Relaxed structures from a DFT study of interstitial Cu at the As core of the Lomer edge dislocation in GaAs (F-43m)

They can include metastable forms and reference structures, such as a clean host or a free molecule. Learned potentials proposed many of the starting structures, and made any amorphous part.

The defect in the dipole's cell (As280CuGa280, charge -2, net moment 1 μB), relaxed in r2SCAN:
561
Lattice="19.9079 -20.1493 -2.0116 19.9108 20.1493 1.9971 0 0 16.0337" pbc="T T T"
Ga 20.108 -17.873 0.02
As 22.161 -16.467 0.022
As 18.23 -16.378 0.031
Ga 24.455 -12.264 -0.006
Ga 20.473 -12.207 -0.001
Ga 16.56 -12.123 -0.005
Ga 12.64 -11.972 -0.01
As 26.527 -10.885 -0.009
As 22.481 -10.782 -0.006
As 10.62 -10.669 -0.007
As 14.645 -10.666 -0.006
As 18.546 -10.733 -0.006
Ga 8.616 -6.668 -0.005
Ga 12.59 -6.667 -0.007
Ga 16.496 -6.554 -0.007
Ga 20.373 -6.464 -0.009
Ga 24.386 -6.464 -0.01
Ga 28.463 -6.413 -0.012
Ga 32.538 -6.424 -0.013
As 10.602 -5.359 -0.006
As 6.708 -5.217 -0.005
As 14.498 -5.218 -0.007
As 18.355 -5.03 -0.008
As 22.324 -5.022 -0.01
As 26.36 -4.985 -0.01
As 34.613 -5.004 -0.015
As 30.483 -4.909 -0.013
Ga 9.401 -1.239 -0.006
Ga 11.833 -1.241 -0.005
Ga 33.31 -1.154 -0.014
Ga 35.789 -1.208 -0.016
Ga 5.568 -0.81 -0.003
Ga 15.683 -0.819 -0.008
Ga 1.568 -0.714 -0.002
Ga 19.706 -0.738 -0.009
Ga 23.756 -0.701 -0.009
Ga 27.872 -0.627 -0.012
Ga 28.873 2.629 1.947
Ga 32.38 2.607 1.941
As 19.54 -19.364 1.954
Ga 22.312 -15.082 2.029
Ga 18.353 -15.01 2.035
As 24.388 -13.702 2.009
As 20.383 -13.608 2.017
As 16.495 -13.484 2.009
Ga 26.506 -9.403 1.996
Ga 10.611 -9.326 1.996
Ga 14.626 -9.322 1.997
Ga 18.537 -9.342 1.998
Ga 22.47 -9.344 1.999
As 8.598 -8.012 1.998
As 12.619 -8.009 1.997
As 16.578 -7.921 1.998
As 20.478 -7.884 1.997
As 24.477 -7.92 1.997
As 28.503 -7.904 1.997
Ga 10.599 -4.026 1.999
Ga 6.817 -3.853 1.999
Ga 14.381 -3.858 1.998
Ga 18.162 -3.616 1.995
Ga 22.137 -3.59 1.994
Ga 26.222 -3.528 1.995
Ga 30.435 -3.461 2.036
As 8.773 -2.509 1.997
As 12.429 -2.515 2
As 5.087 -2.208 1.995
As 16.108 -2.211 1.996
As 36.751 -2.199 2.038
As 20.053 -2.144 1.995
As 24.066 -2.121 1.996
As 28.211 -2.044 1.999
Ga 8.204 1.911 2.002
Ga 13.059 1.907 1.998
Ga 4.098 2.117 2.005
Ga 17.197 2.096 1.995
Ga 21.222 2.143 1.995
Ga 25.165 2.198 1.987
Ga 36.127 2.367 2.03
As 10.633 3.099 2
As 6.277 3.478 2.003
As 15.007 3.458 1.997
As 19.12 3.576 1.996
As 23.099 3.636 1.993
As 26.838 3.897 1.98
As 34.346 3.974 2.021
As 30.622 4.214 1.967
Ga 8.61 7.707 2.001
Ga 12.64 7.701 1.999
Ga 16.717 7.851 1.997
Ga 20.708 7.897 1.994
Ga 24.607 8.001 1.992
Ga 28.526 8.157 1.987
As 10.62 9.219 2
As 14.635 9.242 1.998
As 18.69 9.329 1.996
As 22.616 9.393 1.994
As 26.515 9.462 1.991
Ga 24.621 13.595 1.993
Ga 16.696 13.675 1.997
Ga 20.736 13.687 1.995
As 18.763 15.116 1.996
As 22.755 15.119 1.994
Ga 34.675 -3.657 2.102
As 32.637 -2.195 2.095
Ga 19.938 -17.997 3.983
As 18.091 -16.47 4.001
As 22.043 -16.549 3.996
Ga 24.451 -12.264 4.011
Ga 20.467 -12.202 4.016
Ga 16.553 -12.113 4.007
Ga 12.627 -11.965 4.007
As 26.525 -10.886 4.004
As 22.479 -10.78 4.008
As 10.61 -10.663 4.004
As 14.636 -10.662 4.004
As 18.541 -10.727 4.006
Ga 8.617 -6.669 4.002
Ga 12.589 -6.667 4.001
Ga 16.496 -6.551 4.001
Ga 20.373 -6.46 3.999
Ga 24.388 -6.46 4
Ga 32.522 -6.464 4.025
Ga 28.455 -6.426 4.015
As 10.602 -5.359 4.002
As 6.71 -5.218 4.002
As 14.497 -5.217 4.002
As 18.355 -5.027 4
As 22.325 -5.019 3.999
As 26.363 -4.983 4.002
As 30.48 -4.94 4.027
Ga 9.389 -1.237 4.002
Ga 11.825 -1.236 4.002
Ga 5.531 -0.818 4
Ga 15.681 -0.819 4.001
Ga 1.503 -0.722 3.995
Ga 19.704 -0.738 3.999
Ga 23.751 -0.698 4
Ga 33.204 -0.667 3.977
Ga 37.252 -0.682 3.963
Ga 27.835 -0.632 4
As 7.74 0.529 4.001
As 13.482 0.525 4.002
As 3.665 0.707 3.999
As 17.562 0.693 3.999
As 21.603 0.742 4
As 25.64 0.82 3.998
As 35.432 0.894 3.952
As 29.317 1.329 3.988
As 31.805 1.336 3.987
Ga 10.628 4.623 4.005
Ga 6.421 4.915 4.01
Ga 14.843 4.9 4.001
Ga 18.901 5 3.999
Ga 22.866 5.05 3.995
Ga 26.711 5.28 3.982
Ga 34.384 5.343 4.008
Ga 30.564 5.535 3.967
As 8.597 6.205 4.007
As 12.662 6.197 4.003
As 16.809 6.397 4.001
As 20.827 6.474 3.997
As 24.691 6.616 3.991
As 28.551 6.809 3.983
As 32.537 6.857 4
Ga 10.608 10.719 4.006
Ga 14.631 10.729 4.005
Ga 18.674 10.779 3.997
Ga 22.602 10.793 3.997
Ga 26.511 10.813 3.995
As 12.613 12.228 4.005
As 16.658 12.205 4.001
As 24.557 12.217 3.995
As 20.654 12.253 3.998
Ga 22.92 16.544 3.995
Ga 18.89 16.599 3.959
As 21.023 18.025 3.984
As 34.624 -5.096 4.071
As 19.538 -19.388 6.003
Ga 18.31 -15.067 6.004
Ga 22.257 -15.133 6.001
As 24.349 -13.734 6
As 20.345 -13.64 6.003
As 16.485 -13.497 6.004
Ga 26.506 -9.404 6.006
Ga 10.604 -9.321 6.007
Ga 14.622 -9.316 6.005
Ga 18.535 -9.333 6.005
Ga 22.472 -9.334 6.004
As 8.594 -8.008 6.008
As 12.615 -8.006 6.006
As 16.575 -7.916 6.006
As 20.478 -7.879 6.004
As 24.481 -7.916 6.004
As 28.505 -7.914 6.011
Ga 10.606 -4.027 6.007
Ga 6.829 -3.857 6.008
Ga 14.382 -3.856 6.006
Ga 18.164 -3.615 6.004
Ga 22.142 -3.588 6.003
Ga 26.239 -3.521 6.003
Ga 34.806 -3.544 6.003
Ga 30.526 -3.396 6.005
As 8.781 -2.511 6.007
As 12.431 -2.511 6.007
As 5.103 -2.21 6.007
As 16.11 -2.21 6.005
As 20.055 -2.143 6.004
As 24.072 -2.118 6.005
As 36.965 -2.11 5.986
As 28.233 -2.027 6.004
As 32.826 -2.033 6.003
Ga 8.174 1.906 6.007
Ga 13.052 1.906 6.005
Ga 4.043 2.104 6.007
Ga 17.19 2.096 6.003
Ga 21.209 2.143 6.004
Ga 25.138 2.204 6
Ga 35.945 2.226 5.982
Ga 28.814 2.664 5.993
Ga 32.286 2.671 5.997
As 10.618 3.094 6.006
As 6.237 3.467 6.008
As 15.001 3.457 6.005
As 19.111 3.577 6.005
As 23.079 3.642 6.002
As 26.79 3.923 5.999
As 34.296 3.951 6
As 30.545 4.266 5.995
Ga 8.606 7.704 6.012
Ga 12.638 7.698 6.008
Ga 16.719 7.85 6.005
Ga 20.707 7.897 6
Ga 24.606 7.998 5.997
Ga 28.525 8.151 5.99
As 10.619 9.215 6.01
As 14.635 9.237 6.007
As 18.691 9.33 6.002
As 22.616 9.392 6
As 26.515 9.459 5.996
Ga 24.624 13.591 5.999
Ga 16.744 13.65 6.018
Ga 20.735 13.694 5.995
As 18.776 15.145 5.983
As 22.761 15.119 5.999
Ga 19.937 -17.997 8.022
As 18.091 -16.47 8.007
As 22.043 -16.549 8.007
Ga 24.446 -12.27 7.991
Ga 20.466 -12.204 7.992
Ga 16.552 -12.114 8.002
Ga 12.626 -11.965 8.006
As 26.52 -10.896 7.998
As 22.477 -10.782 7.998
As 10.61 -10.663 8.01
As 14.635 -10.662 8.006
As 18.541 -10.728 8.002
Ga 8.621 -6.669 8.014
Ga 12.592 -6.667 8.011
Ga 16.497 -6.55 8.01
Ga 20.377 -6.459 8.008
Ga 24.396 -6.458 8.006
Ga 28.481 -6.408 8.005
Ga 32.565 -6.419 8.004
As 10.606 -5.359 8.012
As 6.715 -5.218 8.013
As 14.498 -5.216 8.011
As 18.358 -5.027 8.009
As 22.33 -5.018 8.007
As 26.376 -4.979 8.007
As 34.678 -5.003 8.002
As 30.524 -4.901 8.005
Ga 9.389 -1.236 8.011
Ga 11.825 -1.236 8.011
Ga 5.532 -0.818 8.013
Ga 15.68 -0.819 8.009
Ga 1.514 -0.735 8.014
Ga 19.702 -0.738 8.008
Ga 23.747 -0.698 8.008
Ga 37.3 -0.695 8.001
Ga 27.823 -0.629 8.005
Ga 33.258 -0.633 8.003
As 7.737 0.527 8.012
As 13.481 0.526 8.01
As 3.661 0.702 8.014
As 17.561 0.694 8.008
As 21.6 0.744 8.009
As 25.632 0.826 8.007
As 35.438 0.853 8.002
As 29.3 1.334 8.006
As 31.79 1.334 8.003
Ga 10.619 4.617 8.011
Ga 6.4 4.906 8.012
Ga 14.839 4.898 8.009
Ga 18.898 4.999 8.009
Ga 22.859 5.054 8.006
Ga 26.694 5.294 8.006
Ga 34.384 5.317 8.002
Ga 30.541 5.564 8.004
As 8.582 6.194 8.01
As 12.657 6.191 8.01
As 16.806 6.395 8.009
As 20.822 6.476 8.006
As 24.678 6.627 8.007
As 28.53 6.828 8.005
As 32.54 6.845 8.003
Ga 10.606 10.705 8.023
Ga 14.641 10.722 8.014
Ga 18.689 10.768 8.013
Ga 22.605 10.792 8.004
Ga 26.514 10.806 8.005
As 12.615 12.207 8.032
As 16.677 12.19 8.019
As 24.562 12.214 8.004
As 20.659 12.256 8.002
Ga 22.956 16.534 8.004
Ga 18.981 16.562 8.001
As 21.069 18.013 8
Ga 22.31 -15.084 9.976
Ga 18.352 -15.011 9.973
As 24.386 -13.705 9.994
As 20.382 -13.609 9.991
As 16.494 -13.484 10.001
Ga 26.501 -9.412 10
Ga 10.612 -9.326 10.018
Ga 14.627 -9.322 10.013
Ga 18.537 -9.342 10.01
Ga 22.47 -9.345 10.005
As 8.6 -8.012 10.018
As 12.62 -8.009 10.015
As 16.579 -7.921 10.012
As 20.478 -7.885 10.01
As 24.478 -7.922 10.006
As 28.501 -7.919 9.996
Ga 10.606 -4.027 10.016
Ga 6.829 -3.856 10.017
Ga 14.382 -3.856 10.015
Ga 18.164 -3.616 10.013
Ga 22.142 -3.589 10.011
Ga 26.238 -3.521 10.01
Ga 34.806 -3.544 10.001
Ga 30.526 -3.396 10.003
As 8.781 -2.51 10.016
As 12.431 -2.51 10.016
As 5.103 -2.209 10.02
As 16.11 -2.21 10.014
As 20.055 -2.143 10.012
As 24.072 -2.119 10.012
As 36.964 -2.11 10.015
As 28.233 -2.027 10.007
As 32.826 -2.033 10.003
Ga 8.174 1.905 10.018
Ga 13.052 1.906 10.014
Ga 4.043 2.104 10.021
Ga 17.19 2.096 10.012
Ga 21.209 2.144 10.013
Ga 25.137 2.205 10.013
Ga 35.945 2.226 10.021
Ga 28.814 2.664 10.019
Ga 32.286 2.672 10.008
As 10.618 3.093 10.015
As 6.237 3.467 10.017
As 15.001 3.457 10.014
As 19.112 3.577 10.014
As 23.079 3.643 10.012
As 26.79 3.923 10.014
As 34.296 3.951 10.005
As 30.546 4.266 10.014
Ga 8.6 7.693 10.013
Ga 12.64 7.691 10.014
Ga 16.721 7.845 10.015
Ga 20.713 7.892 10.013
Ga 24.605 8.001 10.017
Ga 28.524 8.152 10.02
As 10.612 9.197 10.014
As 14.639 9.231 10.015
As 18.698 9.32 10.014
As 22.615 9.397 10.014
As 26.515 9.461 10.015
Ga 24.631 13.589 10.009
Ga 16.753 13.667 10.014
Ga 20.755 13.679 10.012
As 18.803 15.128 10.013
As 22.771 15.117 10.011
As 19.54 -19.364 10.051
As 34.623 -5.096 11.933
Ga 20.107 -17.874 11.986
As 22.159 -16.468 11.983
As 18.229 -16.378 11.978
Ga 24.454 -12.266 12.008
Ga 20.473 -12.208 12.008
Ga 16.56 -12.123 12.014
Ga 12.64 -11.972 12.022
As 26.527 -10.887 12.009
As 22.481 -10.783 12.011
As 10.62 -10.668 12.022
As 14.645 -10.666 12.017
As 18.546 -10.733 12.014
Ga 8.619 -6.669 12.021
Ga 12.592 -6.668 12.019
Ga 16.498 -6.555 12.017
Ga 20.373 -6.464 12.015
Ga 24.387 -6.464 12.011
Ga 32.521 -6.465 11.982
Ga 28.453 -6.429 11.993
As 10.605 -5.359 12.02
As 6.711 -5.218 12.021
As 14.499 -5.219 12.018
As 18.356 -5.029 12.017
As 22.324 -5.022 12.014
As 26.362 -4.986 12.01
As 30.479 -4.942 11.98
Ga 9.388 -1.236 12.02
Ga 11.825 -1.235 12.021
Ga 5.531 -0.817 12.027
Ga 15.682 -0.819 12.018
Ga 1.502 -0.722 12.035
Ga 19.704 -0.738 12.017
Ga 23.751 -0.698 12.016
Ga 33.204 -0.667 12.03
Ga 37.251 -0.682 12.038
Ga 27.834 -0.631 12.01
As 7.74 0.529 12.024
As 13.482 0.525 12.018
As 3.664 0.708 12.03
As 17.562 0.693 12.016
As 21.603 0.743 12.017
As 25.64 0.82 12.015
As 29.317 1.329 12.024
As 31.805 1.336 12.018
Ga 10.628 4.62 12.018
Ga 6.418 4.912 12.017
Ga 14.844 4.897 12.019
Ga 18.903 4.999 12.019
Ga 22.867 5.05 12.02
Ga 26.711 5.281 12.03
Ga 34.384 5.344 11.997
Ga 30.564 5.536 12.042
As 8.595 6.199 12.019
As 12.662 6.192 12.02
As 16.81 6.395 12.02
As 20.828 6.473 12.019
As 24.691 6.617 12.021
As 28.551 6.81 12.026
As 32.537 6.857 12.007
Ga 10.605 10.703 12.008
Ga 14.641 10.721 12.016
Ga 18.688 10.769 12.014
Ga 22.603 10.796 12.02
Ga 26.512 10.814 12.017
As 12.614 12.206 11.998
As 16.676 12.191 12.009
As 24.559 12.219 12.017
As 20.657 12.258 12.023
Ga 22.956 16.534 12.018
Ga 18.981 16.562 12.025
As 21.069 18.013 12.024
As 35.431 0.895 12.051
Ga 34.674 -3.656 13.902
As 32.636 -2.195 13.911
As 19.835 -19.15 14.02
Ga 22.315 -15.086 14.019
Ga 18.362 -15.018 14.021
As 24.392 -13.704 14.018
As 20.389 -13.61 14.021
As 16.502 -13.492 14.021
Ga 26.506 -9.404 14.016
Ga 10.611 -9.324 14.024
Ga 14.628 -9.323 14.022
Ga 18.539 -9.345 14.021
Ga 22.471 -9.346 14.019
As 8.599 -8.011 14.025
As 12.621 -8.009 14.023
As 16.58 -7.922 14.022
As 20.479 -7.886 14.02
As 24.478 -7.921 14.017
As 28.503 -7.904 14.014
Ga 10.6 -4.026 14.023
Ga 6.817 -3.853 14.025
Ga 14.382 -3.858 14.022
Ga 18.162 -3.617 14.021
Ga 22.136 -3.591 14.019
Ga 26.221 -3.529 14.017
Ga 30.434 -3.462 13.971
As 8.774 -2.509 14.024
As 12.43 -2.515 14.022
As 5.087 -2.208 14.032
As 16.108 -2.212 14.022
As 36.75 -2.198 13.964
As 20.053 -2.145 14.02
As 24.065 -2.122 14.019
As 28.21 -2.044 14.011
Ga 8.204 1.91 14.024
Ga 13.059 1.906 14.023
Ga 4.097 2.116 14.025
Ga 17.197 2.096 14.021
Ga 21.222 2.143 14.022
Ga 25.165 2.198 14.026
Ga 36.127 2.367 13.974
As 10.633 3.098 14.023
As 6.276 3.477 14.024
As 15.007 3.457 14.023
As 19.121 3.576 14.023
As 23.099 3.635 14.022
As 26.838 3.898 14.032
As 34.346 3.975 13.983
As 30.622 4.215 14.041
Ga 8.61 7.704 14.022
Ga 12.64 7.698 14.022
Ga 16.72 7.85 14.023
Ga 20.709 7.897 14.023
Ga 24.607 8.001 14.022
Ga 28.526 8.157 14.023
As 10.621 9.216 14.022
As 14.637 9.237 14.023
As 18.692 9.33 14.023
As 22.617 9.394 14.022
As 26.515 9.463 14.021
Ga 24.624 13.594 14.022
Ga 16.743 13.65 14.01
Ga 20.734 13.696 14.03
As 18.775 15.146 14.043
As 22.76 15.121 14.024
Ga 28.873 2.629 14.064
Ga 32.379 2.607 14.063
As 7.768 0.535 16.03
As 13.485 0.524 16.027
Cu 37.541 0.511 16.022
As 3.72 0.719 16.032
As 17.565 0.692 16.025
As 21.607 0.74 16.025
As 25.655 0.804 16.023
As 32.021 1.137 16.019
As 29.447 1.249 16.022
As 35.387 1.289 16.019
Ga 10.632 4.623 16.028
Ga 6.429 4.917 16.03
Ga 14.846 4.9 16.027
Ga 18.904 4.999 16.026
Ga 22.87 5.05 16.024
Ga 26.711 5.285 16.023
Ga 34.407 5.309 16.019
Ga 30.568 5.55 16.021
As 8.602 6.207 16.029
As 12.664 6.197 16.028
As 16.811 6.397 16.027
As 20.829 6.473 16.025
As 24.692 6.619 16.024
As 28.552 6.814 16.022
As 32.561 6.841 16.02
Ga 10.608 10.718 16.027
Ga 14.631 10.73 16.025
Ga 18.675 10.779 16.028
Ga 22.602 10.794 16.025
Ga 26.512 10.814 16.023
As 12.613 12.228 16.026
As 16.658 12.205 16.027
As 24.557 12.218 16.024
As 20.654 12.253 16.027
Ga 22.92 16.545 16.028
As 21.022 18.026 16.04
Ga 18.889 16.6 16.068
